Relaxed structures from a DFT study of C2H4 adsorbed on bare InP(110)

They can include metastable forms and reference structures, such as a clean host or a free molecule. Learned potentials proposed many of the starting structures, and made any amorphous part.

A slab (C2H4In30P30), relaxed in r2SCAN+rVV10 with the first 24 atoms held:
66
Lattice="12.4857 0 0 0 11.7716 0 0 0 30" pbc="T T F"
P 2.082 1.655 5
P 6.243 1.657 5.001
P 10.404 1.655 5
P 2.081 7.543 5.002
P 6.243 7.545 5.001
P 10.405 7.543 5.002
In 0 0.414 5.651
In 4.163 0.413 5.651
In 8.323 0.413 5.651
In 0 6.3 5.651
In 4.162 6.301 5.651
In 8.323 6.301 5.651
In 2.083 2.927 7.23
In 6.243 2.928 7.231
In 10.403 2.927 7.23
In 2.08 8.813 7.234
In 6.243 8.815 7.232
In 10.406 8.813 7.234
P 0 4.403 7.308
P 4.162 4.407 7.311
P 8.323 4.407 7.311
P 0 10.293 7.313
P 4.161 10.292 7.313
P 8.325 10.292 7.313
In 0.002 0.006 9.394
In 4.161 0.001 9.409
In 8.322 0.005 9.394
P 2.082 1.502 9.384
P 6.242 1.501 9.384
P 10.404 1.501 9.386
In 0 5.899 9.382
In 4.162 5.899 9.386
In 8.325 5.902 9.385
P 2.081 7.397 9.392
P 6.243 7.398 9.39
P 10.406 7.4 9.393
P 0.004 4.398 11.449
In 2.085 2.914 11.54
In 6.242 2.914 11.539
In 10.404 2.931 11.532
P 4.163 4.392 11.45
P 8.321 4.402 11.451
In 2.093 8.819 11.547
In 6.229 8.818 11.544
In 10.405 8.821 11.549
P 0.005 10.294 11.481
P 4.162 10.311 11.501
P 8.318 10.294 11.481
In 0.004 0.433 13.128
In 8.322 0.434 13.126
In 4.163 6.273 13.112
In 8.334 6.285 13.113
In 12.471 6.282 13.109
In 4.162 0.333 13.303
P 2.074 1.685 13.774
P 6.252 1.685 13.771
P 10.405 1.671 13.77
P 2.076 7.505 13.76
P 6.243 7.512 13.762
P 10.404 7.536 13.778
H 2.96 9.849 15.065
H 5.431 9.904 15.085
C 3.504 10.647 15.564
C 4.844 10.676 15.578
H 2.919 11.393 16.092
H 5.387 11.446 16.115

A slab (C2H4In30P30), relaxed in r2SCAN+rVV10 with the first 24 atoms held:
66
Lattice="12.4857 0 0 0 11.7716 0 0 0 30" pbc="T T F"
P 2.082 1.655 5
P 6.243 1.657 5.001
P 10.404 1.655 5
P 2.081 7.543 5.002
P 6.243 7.545 5.001
P 10.405 7.543 5.002
In 0 0.414 5.651
In 4.163 0.413 5.651
In 8.323 0.413 5.651
In 0 6.3 5.651
In 4.162 6.301 5.651
In 8.323 6.301 5.651
In 2.083 2.927 7.23
In 6.243 2.928 7.231
In 10.403 2.927 7.23
In 2.08 8.813 7.234
In 6.243 8.815 7.232
In 10.406 8.813 7.234
P 0 4.403 7.308
P 4.162 4.407 7.311
P 8.323 4.407 7.311
P 0 10.293 7.313
P 4.161 10.292 7.313
P 8.325 10.292 7.313
In 0.001 0.006 9.394
In 4.162 0 9.409
In 8.321 0.006 9.394
P 2.082 1.501 9.383
P 6.241 1.501 9.385
P 10.404 1.502 9.386
In 4.161 5.899 9.386
In 8.323 5.902 9.385
In 12.482 5.9 9.382
P 2.08 7.396 9.391
P 6.241 7.398 9.39
P 10.403 7.4 9.393
P 0 4.401 11.449
P 4.16 4.391 11.45
P 8.318 4.399 11.45
In 2.08 2.915 11.536
In 6.238 2.911 11.543
In 10.402 2.931 11.532
In 2.091 8.818 11.545
In 6.229 8.818 11.546
P 0.004 10.295 11.482
P 4.16 10.31 11.501
P 8.317 10.294 11.481
In 10.404 8.822 11.55
In 8.317 0.431 13.129
In 12.483 0.435 13.127
In 4.161 6.273 13.11
In 8.338 6.282 13.11
In 12.473 6.285 13.111
In 4.154 0.332 13.303
P 2.068 1.688 13.769
P 6.245 1.679 13.776
P 10.4 1.672 13.771
P 2.078 7.509 13.761
P 6.247 7.505 13.759
P 10.405 7.536 13.778
H 5.307 9.819 15.055
H 2.842 9.926 15.09
C 4.784 10.629 15.558
C 3.445 10.688 15.577
H 5.389 11.361 16.081
H 2.921 11.469 16.116
